Relaxed point defects in RbSnIO6 (P6322)

Each is one defect in a periodic cell, named by the atoms that it adds and removes. Nearby atoms may have rearranged, and its site needn't be the most stable one. Unless it was free, the lattice is the bulk crystal's, which may come from another functional.

O in place of one Rb atom (I8O49Rb7Sn8, charge +1), loosely relaxed in r2SCAN:
72
Lattice="10.6116 0 0 5.3058 9.1899 0 0 0 12.6525" pbc="T T T"
Rb 7.923 4.623 0.042
Rb 2.714 4.639 0.06
Rb 10.579 9.175 0.055
O 7.337 0.125 2.026
O 9.508 1.721 1.985
O 7.038 2.772 2.049
O 10.014 4.717 2.016
O 12.153 6.306 2.01
O 9.697 7.361 2.027
O 2.047 0.12 2.056
O 4.227 1.663 2.109
O 1.821 2.79 2.066
O 4.68 4.683 2.112
O 6.862 6.21 2.112
O 4.438 7.338 2.055
I 7.979 1.526 3.099
Sn 10.663 3.065 3.086
I 10.627 6.133 3.115
Sn 7.955 7.643 3.122
Sn 13.298 7.656 3.096
I 2.669 1.502 3.162
Sn 5.314 3.045 3.197
I 5.311 6.11 3.177
O 8.635 0.127 4.18
O 1.117 1.694 4.229
O 6.484 1.69 4.25
O 8.91 2.778 4.168
O 11.269 4.718 4.191
O 9.104 6.285 4.221
O 11.544 7.385 4.191
O 3.265 0.081 4.26
O 3.58 2.723 4.294
O 5.91 4.7 4.3
O 3.77 6.304 4.255
O 6.23 7.353 4.258
Rb 10.581 9.148 6.25
Rb 2.713 4.606 6.253
Rb 7.973 4.556 6.282
Rb 5.326 9.142 6.267
O 11.204 4.478 8.319
O 6.129 1.823 8.376
O 5.928 4.472 8.435
O 8.854 6.385 8.392
O 14.214 6.381 8.396
O 6.415 7.495 8.427
O 11.764 7.471 8.354
O 8.603 9.048 8.419
O 11.527 1.779 8.471
O 3.714 2.934 8.48
O 13.922 9.055 8.453
O 9.104 2.743 8.684
Sn 7.774 1.407 9.488
I 5.276 3.09 9.52
I 10.744 3.133 9.477
Sn 5.322 6.129 9.547
Sn 10.593 6.177 9.457
I 7.948 7.638 9.506
I 13.28 7.584 9.49
Sn 2.712 1.474 9.557
O 12.349 6.307 10.518
O 4.433 1.812 10.63
O 6.849 2.86 10.581
O 12.196 2.921 10.609
O 10.03 4.444 10.582
O 4.707 4.475 10.649
O 7.083 6.373 10.59
O 9.501 7.494 10.58
O 14.772 7.472 10.613
O 7.322 9.045 10.599
O 12.546 8.965 10.572
O 9.687 1.645 10.925
O 10.175 1.132 11.961
